Relaxed surfaces of PrZnGe (P63/mmc)

Miller indices refer to the conventional cell with roughly a = 4.3 Å, c = 17.0 Å. A slab's termination, or an adsorbate's site, needn't be the most stable one. Unless it was free, the lattice is the bulk crystal's, which may come from another functional.

A (10-14) slab with O added as an adsorbate (24 Ge, 1 O, 24 Pr and 24 Zn atoms), relaxed in RPBE with the first 40 atoms held:
73
Lattice="8.69 0 0 0 22.7257 0 0 0 22.482" pbc="T T F"
Zn 2.173 4.278 6.781
Zn 6.518 4.278 6.781
Ge 0 9.73 6.797
Ge 4.345 9.73 6.797
Ge 2.173 15.427 6.824
Ge 6.518 15.427 6.824
Zn 0 21.188 6.823
Zn 4.345 21.188 6.823
Pr 2.173 0.715 7.224
Pr 6.518 0.715 7.224
Pr 0 6.475 7.218
Pr 4.345 6.475 7.218
Pr 0 17.624 7.168
Pr 4.345 17.624 7.168
Pr 2.173 11.957 7.27
Pr 6.518 11.957 7.27
Ge 2.173 19.991 7.359
Ge 6.518 19.991 7.359
Ge 0 3.128 7.568
Ge 4.345 3.128 7.568
Zn 0 14.479 7.626
Zn 4.345 14.479 7.626
Zn 2.173 8.971 7.822
Zn 6.518 8.971 7.822
Zn 0 1.434 9.437
Zn 4.345 1.434 9.437
Ge 2.173 7.073 9.505
Ge 6.518 7.073 9.505
Zn 2.173 18.64 9.527
Zn 6.518 18.64 9.527
Ge 0 12.85 9.598
Ge 4.345 12.85 9.598
Pr 0 20.944 9.889
Pr 4.345 20.944 9.889
Pr 2.173 3.886 9.991
Pr 6.518 3.886 9.991
Pr 2.173 15.249 9.991
Pr 6.518 15.249 9.991
Pr 0 9.554 10.093
Pr 4.345 9.554 10.093
Ge 6.518 0.672 10.437
Ge 0.002 17.658 10.386
Ge 4.343 17.658 10.386
Ge 2.172 0.694 10.466
Zn 4.354 6.328 10.54
Zn 8.681 6.328 10.54
Zn 2.173 11.886 10.47
Zn 6.518 11.876 10.465
Zn 6.517 21.455 12.097
Zn 2.173 21.568 12.186
Zn 0.005 16.02 12.343
Zn 4.34 16.02 12.343
Ge 0.07 4.653 12.426
Ge 4.275 4.652 12.426
Ge 2.172 10.517 12.614
Ge 6.517 10.524 12.623
Pr 2.173 7.098 12.737
Pr 6.517 7.115 12.728
Pr 2.173 18.547 12.708
Pr 6.518 18.52 12.713
Pr 4.346 12.89 12.816
Pr 8.689 12.89 12.816
Pr 4.554 1.303 12.906
Pr 8.481 1.303 12.906
Zn 6.517 3.878 13.246
Zn 0 9.334 13.172
Zn 4.344 9.334 13.172
Ge 2.173 15.074 13.161
Ge 6.518 15.088 13.161
Ge 0.004 20.741 13.165
Ge 4.341 20.74 13.165
Zn 2.172 3.361 13.292
O 6.518 1.979 13.855

A (10-14) slab (24 Ge, 24 Pr and 24 Zn atoms), relaxed in RPBE with the first 40 atoms held:
72
Lattice="8.69 0 0 0 22.7257 0 0 0 22.482" pbc="T T F"
Zn 2.173 4.278 6.781
Zn 6.518 4.278 6.781
Ge 0 9.73 6.797
Ge 4.345 9.73 6.797
Ge 2.173 15.427 6.824
Ge 6.518 15.427 6.824
Zn 0 21.188 6.823
Zn 4.345 21.188 6.823
Pr 2.173 0.715 7.224
Pr 6.518 0.715 7.224
Pr 0 6.475 7.218
Pr 4.345 6.475 7.218
Pr 0 17.624 7.168
Pr 4.345 17.624 7.168
Pr 2.173 11.957 7.27
Pr 6.518 11.957 7.27
Ge 2.173 19.991 7.359
Ge 6.518 19.991 7.359
Ge 0 3.128 7.568
Ge 4.345 3.128 7.568
Zn 0 14.479 7.626
Zn 4.345 14.479 7.626
Zn 2.173 8.971 7.822
Zn 6.518 8.971 7.822
Zn 0 1.434 9.437
Zn 4.345 1.434 9.437
Ge 2.173 7.073 9.505
Ge 6.518 7.073 9.505
Zn 2.173 18.64 9.527
Zn 6.518 18.64 9.527
Ge 0 12.85 9.598
Ge 4.345 12.85 9.598
Pr 0 20.944 9.889
Pr 4.345 20.944 9.889
Pr 2.173 3.886 9.991
Pr 6.518 3.886 9.991
Pr 2.173 15.249 9.991
Pr 6.518 15.249 9.991
Pr 0 9.554 10.093
Pr 4.345 9.554 10.093
Ge 0 17.662 10.39
Ge 4.345 17.662 10.39
Ge 2.173 0.704 10.486
Ge 6.518 0.703 10.484
Zn 0 6.333 10.535
Zn 4.345 6.333 10.535
Zn 2.173 11.883 10.472
Zn 6.518 11.879 10.468
Zn 2.173 21.529 12.168
Zn 6.518 21.522 12.161
Zn 4.347 16.025 12.349
Zn 8.688 16.025 12.349
Ge 0.003 4.648 12.405
Ge 4.342 4.648 12.405
Ge 2.173 10.509 12.613
Ge 6.518 10.512 12.615
Pr 2.173 7.074 12.748
Pr 6.518 7.07 12.748
Pr 2.173 18.547 12.712
Pr 6.518 18.544 12.712
Pr 4.35 1.298 12.766
Pr 8.685 1.298 12.766
Pr 4.346 12.886 12.814
Pr 8.689 12.886 12.814
Zn 2.172 3.492 13.211
Zn 6.518 3.514 13.193
Zn 4.346 9.318 13.173
Zn 8.689 9.318 13.173
Ge 2.173 15.082 13.15
Ge 6.518 15.087 13.169
Ge 0 20.772 13.187
Ge 4.345 20.772 13.187
